Relaxed structures: amorphous La50Si50 oxide

A learned potential made each cell by melting and quenching, and DFT then relaxed it at 0 K.

A cell of the glass, with its volume free (La18O63Si18), relaxed in r2SCAN+rVV10:
99
Lattice="11.2128 0 0 0 11.2128 0 0 0 11.2128" pbc="T T T"
Si 0.56 8.279 0.023
Si 1.794 3.104 0.149
O 0.345 3.908 0.083
O 7.796 4.208 0.335
Si 8.191 7.995 0.333
O 2.071 8.894 0.259
O 1.373 1.515 0.452
O 6.293 0.271 0.689
La 10.056 5.587 0.663
Si 4.662 0.23 0.809
La 5.906 5.747 0.768
O 3.904 7.099 0.753
O 2.779 3.941 1.117
O 8.708 9.372 1.081
O 4.37 9.781 1.134
Si 3.316 8.498 1.282
O 11.047 7.816 1.374
O 8.097 6.826 1.478
O 10.238 0.836 1.688
Si 0.631 1.113 1.909
O 4.089 0.937 2.142
La 8.642 2.584 2.43
La 6.682 9.744 2.36
O 1.237 10.896 2.366
O 9.771 4.54 2.594
O 2.801 8.516 2.795
O 0.957 2.328 2.906
O 7.007 4.307 3
O 4.641 5.344 3.039
La 10.835 9.322 3.13
La 2.56 3.848 3.391
O 7.412 0.446 3.652
La 3.213 10.678 3.741
Si 5.749 4.573 3.945
O 2.18 6.16 3.913
O 5.135 9.168 3.876
O 10.787 6.974 4.178
La 8.78 5.662 4.357
O 8.022 7.971 4.403
O 5.005 3.181 4.456
O 8.854 3.124 4.728
La 4.255 7.254 4.678
Si 0.896 6.376 4.844
O 1.266 9.547 4.783
O 9.553 10.055 4.967
Si 6.909 0.287 5.162
O 5.298 0.628 5.249
O 6.087 5.534 5.198
O 3.052 1.834 5.322
O 0.749 4.874 5.531
Si 8.414 9.033 5.534
Si 4.655 2.086 5.618
O 7.11 10.035 5.857
O 0.753 0.738 6.009
O 7.622 1.32 6.227
Si 8.539 2.699 6.224
O 1.24 7.334 6.17
Si 1.55 8.967 6.225
O 3.182 9.092 6.421
Si 2.004 1.491 6.609
O 3.223 5.018 6.567
O 7.729 3.96 6.923
Si 1.7 4.61 6.872
O 9.65 5.769 6.966
O 8.911 8.595 7.036
O 5.046 2.507 7.09
O 1.551 2.99 7.111
La 10.113 11.17 7.052
O 9.759 2.335 7.189
O 4.994 7.419 7.24
O 0.677 9.468 7.486
O 2.824 0.709 7.748
La 5.373 4.852 7.683
Si 8.475 5.136 7.827
Si 3.951 8.524 7.825
O 1.035 5.27 8.199
O 7.308 6.141 8.228
La 10.855 7.397 8.273
O 4.84 9.728 8.475
La 6.971 8.491 8.633
O 2.795 7.979 8.802
La 5.669 0.836 8.887
La 11.134 2.98 9.046
O 7.75 10.749 9.014
O 11.127 0.654 9.102
O 9.017 4.416 9.229
O 6.709 2.936 9.377
La 1.97 10.787 9.589
O 2.293 3.218 9.834
O 4.924 5.389 9.91
La 2.733 5.798 10.108
Si 8.018 3.369 10.183
O 9.039 7.575 10.217
O 11.144 9.438 10.302
O 0.605 6.874 10.402
O 9.081 2.207 10.537
O 4 0.556 10.579
La 9.337 11.109 10.683
O 6.635 8.164 11.081

A cell of the glass, with its volume free (La18O63Si18), relaxed in r2SCAN+rVV10:
99
Lattice="11.2623 0 0 0 11.2623 0 0 0 11.2623" pbc="T T T"
O 2.621 3.17 0.123
O 0.685 8.585 0.164
O 9.489 0.251 0.409
O 7.134 6.907 0.484
La 0.375 1.139 0.826
O 5.525 9.11 0.804
O 4.942 2.366 0.923
O 3.441 7.435 0.929
O 7.419 1.683 1.119
Si 3.92 9.03 1.117
Si 3.313 2.375 1.339
Si 6.815 8.206 1.419
O 8.123 9.128 1.532
O 0.033 3.337 1.615
O 10.927 5.873 1.616
O 2.651 0.963 1.707
La 6.179 5.159 1.758
Si 6.058 1.685 1.978
La 1.182 7.559 2.165
O 5.477 0.395 2.649
Si 0.066 4.611 2.58
O 3.434 9.359 2.601
O 3.434 3.09 2.818
O 1.695 5.055 2.835
O 6.274 7.483 2.768
O 8.227 4.591 2.919
O 11.06 11.206 2.885
O 6.381 2.884 3.104
O 4.261 5.593 3.092
Si 3.119 4.546 3.484
La 8.941 10.041 3.546
Si 7.945 3.189 3.703
O 10.967 8.45 3.811
O 8.825 1.862 3.852
La 3.565 0.27 4.037
O 10.752 4.56 4.078
Si 0.342 0.22 4.372
O 2.068 7.66 4.414
La 4.497 7.752 4.359
O 1.231 1.548 4.594
O 1.413 10.226 4.771
O 8.464 8.188 4.924
Si 0.881 8.635 4.925
La 8.807 6.008 4.958
O 5.099 9.933 5.039
O 3.033 4.264 5.071
O 7.759 3.658 5.281
O 7.625 10.901 5.357
O 5.496 1.231 5.519
O 10.416 11.235 5.461
O 5.824 5.98 5.577
La 0.882 3.607 5.77
Si 6.039 10.993 5.839
La 5.423 3.562 6.045
La 8.72 1.574 6.281
O 0.5 8.421 6.476
O 3.638 7.006 6.64
O 10.563 5.233 6.675
O 3.066 0.09 6.775
Si 5.141 6.509 6.985
La 8.133 8.965 7.119
O 10.905 2.083 7.392
O 6.264 10.632 7.404
O 3.825 2.685 7.49
O 8.523 6.507 7.512
O 6.017 7.742 7.535
La 0.627 10.658 7.601
O 7.215 2.809 7.84
Si 3.362 1.172 7.908
La 1.69 6.853 7.905
O 5.147 5.204 7.996
Si 9.783 5.632 8.046
O 1.225 4.037 8.301
O 9.798 10.122 8.316
O 1.834 1.444 8.552
Si 0.631 2.549 8.625
O 9.119 4.392 8.942
O 1.846 8.919 8.972
O 10.776 6.367 9.105
O 4.297 0.84 9.199
Si 7.898 3.294 9.225
La 6.805 6.45 9.473
O 7.648 8.586 9.479
La 5.452 9.959 9.457
La 4.508 3.348 9.731
O 4.586 7.606 9.818
O 8.57 2.063 10.019
O 0.023 2.568 10.107
O 6.809 4.01 10.195
O 2.348 6.088 10.163
O 0.739 10.857 10.249
La 9.445 9.446 10.519
Si 1.613 9.52 10.465
O 7.229 11.077 10.454
La 0.451 4.737 10.758
Si 3.76 6.613 10.766
Si 8.133 0.943 11.118
O 4.704 5.347 11.128
O 3.12 9.797 11.163

A cell of the glass, with its volume free (La18O63Si18), relaxed in r2SCAN+rVV10:
99
Lattice="11.2199 0 0 0 11.2199 0 0 0 11.2199" pbc="T T T"
O 4.722 2.654 0.174
La 6.964 3.94 0.255
La 10.654 11.072 0.281
La 4.118 0.199 0.419
O 2.455 9.469 0.391
O 6.477 10.922 0.463
O 9.586 3.609 0.73
Si 5.753 7.175 0.968
Si 7.614 0.69 1.079
O 7.359 7.728 1.088
O 5.791 5.56 1.151
O 0.868 7.566 1.334
O 0.793 4.356 1.502
O 0.065 1.743 1.578
O 7.001 1.996 1.811
Si 10.758 3.28 1.782
O 9.471 6.122 1.864
Si 8.419 7.262 2.24
O 4.846 7.671 2.202
O 8.606 11.145 2.201
O 2.939 1.302 2.257
La 3.122 3.702 2.277
O 0.164 10.256 2.378
O 4.36 10.451 2.565
O 9.351 8.52 2.681
La 2.784 8.585 2.746
O 2.684 5.963 3.291
Si 3.552 0.339 3.433
O 10.583 3.556 3.388
Si 10.619 9.242 3.373
La 0.33 5.916 3.548
O 7.459 6.771 3.488
O 4.879 3.845 3.68
Si 8.661 0.077 3.846
La 0.548 1.154 3.865
La 6.606 2.427 4.227
O 0.476 8.334 4.165
O 2.347 10.774 4.22
O 9.207 1.506 4.349
La 4.751 6.167 4.31
O 2.129 2.618 4.391
O 4.578 0.991 4.507
O 9.844 10.271 4.456
O 7.233 11.087 4.519
O 7.726 4.404 4.782
Si 8.035 5.988 4.819
O 3.977 8.443 4.883
O 9.594 6.186 5.019
La 5.428 10.036 5.652
La 9.891 3.683 5.775
O 0.817 4.882 5.757
O 6.938 6.605 5.916
O 3.558 4.84 6.038
La 3.536 2.443 6.154
La 1.749 9.163 6.231
Si 2.113 5.413 6.537
O 5.99 2.278 6.6
O 0.657 0.271 6.714
O 2.238 6.988 6.727
O 7.655 9.092 6.66
O 3.719 10.998 6.992
Si 6.962 7.715 7.11
La 9.235 10.916 7.108
O 9.378 1.959 7.213
O 5.482 8.148 7.594
O 10.912 9.104 7.61
O 9.163 4.856 7.679
O 1.359 2.455 7.885
O 2.137 4.89 8.135
O 6.846 0.317 8.178
Si 0.931 0.87 8.189
Si 6.207 1.837 8.162
O 7.642 7.044 8.426
O 2.765 9.009 8.383
Si 3.388 10.482 8.506
O 4.61 2.101 8.748
Si 8.835 5.981 8.749
La 3.814 6.836 8.925
Si 1.522 3.672 8.991
Si 10.402 8.635 9.043
O 2.191 0.267 9.064
O 10.113 7.011 9.088
O 10.899 0.782 9.219
O 7.017 2.783 9.217
La 9.347 2.746 9.355
O 9.123 9.567 9.437
O 4.801 4.701 9.648
O 4.601 10.494 9.557
O 0.135 4.021 9.663
La 6.734 9.516 9.747
Si 4.26 3.227 9.934
O 2.611 3.208 10.093
O 8.579 5.253 10.163
O 1.979 6.956 10.339
O 0.186 8.893 10.345
O 5.327 7.737 10.716
O 8.667 0.996 11.093
La 10.844 5.772 11.202
Si 1.494 8.238 11.185

A cell of the glass, with its volume free (La18O63Si18), relaxed in r2SCAN+rVV10:
99
Lattice="11.1783 0 0 0 11.1783 0 0 0 11.1783" pbc="T T T"
Si 4.363 5.795 0.196
O 0.869 8.487 0.168
Si 8.552 0.022 0.258
O 4.23 4.148 0.412
O 8.005 6.206 0.44
Si 2.735 3.467 0.795
La 6.651 8.228 0.802
O 10.101 2.608 1.046
O 9.987 10.857 0.964
O 7.578 0.58 1.396
La 6.033 2.205 1.389
O 10.55 6.301 1.395
La 2.859 8.262 1.405
O 3.425 10.822 1.359
O 1.935 4.624 1.581
O 4.568 6.553 1.625
O 1.075 0.724 1.715
O 3.291 2.222 1.729
Si 8.945 6.229 1.728
Si 2.577 0.782 2.18
La 10.443 8.899 2.171
O 8.469 7.641 2.382
O 8.902 4.93 2.742
O 5.874 9.159 2.698
O 6.379 4.141 2.968
La 10.353 1.344 3.104
O 1.311 9.144 3.134
La 0.327 5.178 3.384
O 2.16 6.772 3.529
O 5.544 1.304 3.581
O 2.881 0.545 3.745
O 0.661 2.987 3.696
Si 7.827 4.051 3.652
La 4.177 5.054 3.749
O 8.307 2.506 3.824
O 3.622 8.809 3.854
Si 5.211 8.498 3.98
O 9.665 10.105 4.149
O 5.516 6.94 4.205
Si 2.113 8.255 4.246
Si 4.18 1.299 4.43
O 10.431 7.553 4.613
O 3.642 2.756 4.796
O 8.119 4.725 5.15
Si 9.669 8.88 5.247
La 7.228 0.986 5.46
O 5.58 9.089 5.483
O 5.478 4.684 5.552
O 4.605 0.327 5.694
O 10.789 1.274 5.657
O 10.795 4.696 5.726
O 2.384 5.096 5.698
O 1.797 8.4 5.796
La 1.47 2.804 5.881
O 8.192 8.577 5.865
Si 9.294 4.485 6.299
La 6.741 6.722 6.275
Si 5.053 10.178 6.547
O 10.47 9.161 6.689
O 5.955 2.34 6.869
O 9.144 2.97 6.892
Si 5.483 3.878 6.918
La 0.242 6.846 6.912
O 8.776 0.443 7.135
Si 9.977 1.519 7.057
O 2.457 1.157 7.19
Si 3.031 5.226 7.189
O 4.091 6.438 7.215
O 9.06 5.715 7.331
La 1.341 10.341 7.33
O 6.3 10.728 7.402
O 3.858 9.819 7.544
O 3.909 3.825 7.552
O 6.406 4.72 7.915
O 11.064 1.485 8.237
O 1.756 5.315 8.211
La 8.391 9.529 8.229
La 4.27 1.336 8.356
O 6.822 7.769 8.414
O 1.693 8.348 8.727
La 4.2 7.848 8.94
O 10.665 7.205 9.4
O 10.932 9.953 9.376
La 7.818 5.414 9.493
Si 0.429 8.516 9.771
O 9.851 3.938 10
O 2.668 11.124 9.965
O 8.966 1.254 10.354
O 5.558 6.28 10.416
La 0.389 0.929 10.528
La 0.648 5.26 10.49
O 5.007 0.834 10.68
O 1.89 3.016 10.684
O 7.977 9.867 10.693
O 2.982 6.436 10.753
O 4.492 9.295 10.903
Si 9.094 2.851 10.981
Si 3.931 10.842 10.956
O 7.57 3.364 11.146

A cell of the glass, with its volume free (La18O63Si18), relaxed in r2SCAN+rVV10:
99
Lattice="11.2626 0 0 0 11.2626 0 0 0 11.2626" pbc="T T T"
O 2.374 9.371 0.013
O 5.559 8.165 0.219
O 7.832 7.004 0.439
O 8.543 4.113 0.655
La 6.532 10.263 0.664
Si 1.15 8.736 0.881
La 9.949 2.118 1.04
O 7.667 1.283 1.053
O 5.627 2.975 1.057
O 1.691 7.299 1.448
La 2.83 3.519 1.529
O 0.943 2.27 1.598
La 9.613 7.852 1.683
La 6.654 5.064 1.879
O 4.253 5.641 1.933
Si 6.537 1.958 1.972
O 0.582 9.422 2.26
O 8.09 9.761 2.282
O 5.676 0.604 2.419
La 1.386 0.357 2.899
O 3.463 1.818 3.005
O 8.426 5.984 3.115
O 10.994 6.121 3.068
O 7.012 2.831 3.236
O 3.559 10.452 3.285
O 9.863 3.61 3.434
Si 4.378 0.569 3.457
Si 4.151 6.164 3.481
Si 9.771 5.24 3.589
O 3.724 7.733 3.562
O 10.696 1.24 3.798
Si 7.924 9.683 3.894
La 1.403 7.537 3.963
O 5.625 5.93 4.181
O 3.01 5.341 4.279
O 9.163 8.656 4.318
O 6.572 8.892 4.35
Si 10.359 2.53 4.662
O 8.069 11.011 4.821
O 4.998 0.508 4.964
O 1.983 0.902 5.15
O 0.733 9.745 5.13
O 9.64 5.394 5.233
La 4.441 9.21 5.293
La 7.025 1.951 5.5
O 0.212 3.517 5.497
La 7.704 6.991 5.505
O 5.065 3.206 5.843
O 9.346 2.217 5.883
Si 1.478 10.894 6.01
Si 10.804 4.827 6.21
O 2.699 7.45 6.236
O 0.549 6.069 6.343
La 9.767 10.022 6.303
La 4.587 5.258 6.38
La 3.672 1.632 6.719
O 5.626 7.499 6.811
O 2.802 10.314 6.763
O 7.368 5.047 7.003
O 9.067 8.002 7.104
O 0.444 0.181 7.155
Si 1.708 6.784 7.306
O 5.923 1.124 7.538
O 10.027 4.442 7.588
O 2.441 5.431 7.931
O 5.747 9.771 7.98
Si 8.378 4.43 8.074
Si 5.506 8.163 8.301
O 8.089 10.989 8.27
O 0.96 7.684 8.405
La 10.606 2.039 8.54
O 4.307 3.828 8.548
Si 6.439 11.173 8.451
O 8.027 2.935 8.551
O 1.895 2.957 8.81
O 10.348 9.976 8.814
O 3.247 0.649 8.858
O 4.082 7.912 8.992
Si 2.836 4.313 9.079
La 1.69 9.976 9.065
O 6.77 7.602 9.215
La 9.812 7.638 9.315
O 8.593 5.319 9.456
Si 9.103 10.671 9.603
Si 2.399 1.636 9.812
O 6.166 0.335 9.988
La 5.921 2.776 9.963
O 0.997 0.896 10.097
O 9.512 0.825 10.234
O 10.454 3.529 10.353
O 2.706 4.901 10.553
O 8.41 9.596 10.576
Si 9.505 4.789 10.786
O 5.795 5.607 10.8
Si 6.534 7.053 10.754
O 3.395 2.238 10.912
O 10.305 6.11 11.191
La 3.503 7.044 11.212
O 11.114 8.662 11.169

A cell of the glass, with its volume free (La18O63Si18), relaxed in r2SCAN+rVV10:
99
Lattice="11.2307 0 0 0 11.2307 0 0 0 11.2307" pbc="T T T"
Si 0.081 7.542 0.023
O 5.115 10.358 0.133
La 2.766 0.241 0.337
O 5.798 2.803 0.501
Si 4.784 8.787 0.456
La 8.973 4.98 0.559
La 1.614 4.387 0.743
La 7.544 10.97 0.706
O 9.87 7.455 0.801
O 3.19 8.953 0.948
O 9.836 0.587 0.985
O 1.371 7.054 0.983
O 4.348 5.094 1.052
Si 10.264 2.121 1.34
O 3.306 2.668 1.387
Si 4.68 3.548 1.458
O 5.586 8.382 1.787
Si 2.165 8.152 1.908
O 8.964 2.898 1.956
O 10.802 5.242 2.133
O 7.893 6.62 2.084
Si 8.98 7.821 2.123
O 0.412 2.007 2.186
O 8.65 9.375 2.201
O 3.156 0.154 2.544
O 1.166 9.142 2.618
O 6.599 0.455 2.719
O 5.362 3.64 2.934
La 5.803 6.283 2.935
O 3.099 7.236 2.93
La 10.87 10.734 2.936
O 2.366 4.614 3.078
O 9.901 7.481 3.446
Si 10.688 6.034 3.523
La 4.914 10.275 3.487
La 2.699 2.162 3.689
La 7.207 2.436 3.765
Si 2.382 6.027 3.8
O 0.887 6.504 4.137
O 1.013 0.667 4.627
O 9.954 5.075 4.623
O 5.996 7.887 4.622
O 9.219 10.823 4.608
O 4.456 1.164 4.789
O 7.258 4.998 4.772
O 3.283 5.988 5.175
Si 8.601 5.363 5.607
La 7.864 9.067 5.587
O 5.931 10.531 5.689
O 9.52 1.895 5.86
Si 5.439 0.827 6.039
O 6.632 1.949 5.974
O 2.484 3.529 5.96
Si 1.161 0.135 6.14
Si 9.459 0.304 6.061
O 8.711 6.895 6.139
La 11.228 3.356 6.36
Si 2.618 5.081 6.435
O 2.224 10.165 6.359
La 5.322 6.912 6.635
O 10.882 10.8 6.563
O 1.109 5.551 6.745
O 9.039 4.395 6.845
O 8.329 11.131 7.115
O 1.342 1.347 7.175
O 4.76 0.861 7.501
O 3.896 8.511 7.539
O 3.707 5.253 7.593
O 6.872 8.544 7.792
Si 2.479 9.27 7.759
La 7.885 2.411 7.988
La 10.71 6.717 7.971
O 1.104 8.447 7.996
O 6.443 5.63 8.168
O 9.545 8.862 8.252
La 3.04 2.511 8.418
O 0.329 3.526 8.67
Si 8.097 8.499 8.898
La 5.296 10.215 8.884
O 2.669 10.305 9.021
O 9.91 1.459 9.089
O 5.539 3.268 9.099
La 11.099 10.481 9.08
Si 7.52 5.549 9.343
O 8.447 6.92 9.289
O 8.546 4.3 9.479
Si 11.098 2.376 9.692
La 4.555 5.576 9.913
O 6.847 1.118 9.95
O 1.108 1.389 10.122
O 2.784 4.12 10.123
O 7.642 9.458 10.101
O 4.215 1.307 10.155
Si 5.614 2.137 10.238
O 11.206 6.288 10.246
O 4.827 7.955 10.328
O 6.812 5.586 10.809
O 0.295 9.077 10.855
O 10.633 3.049 11.191
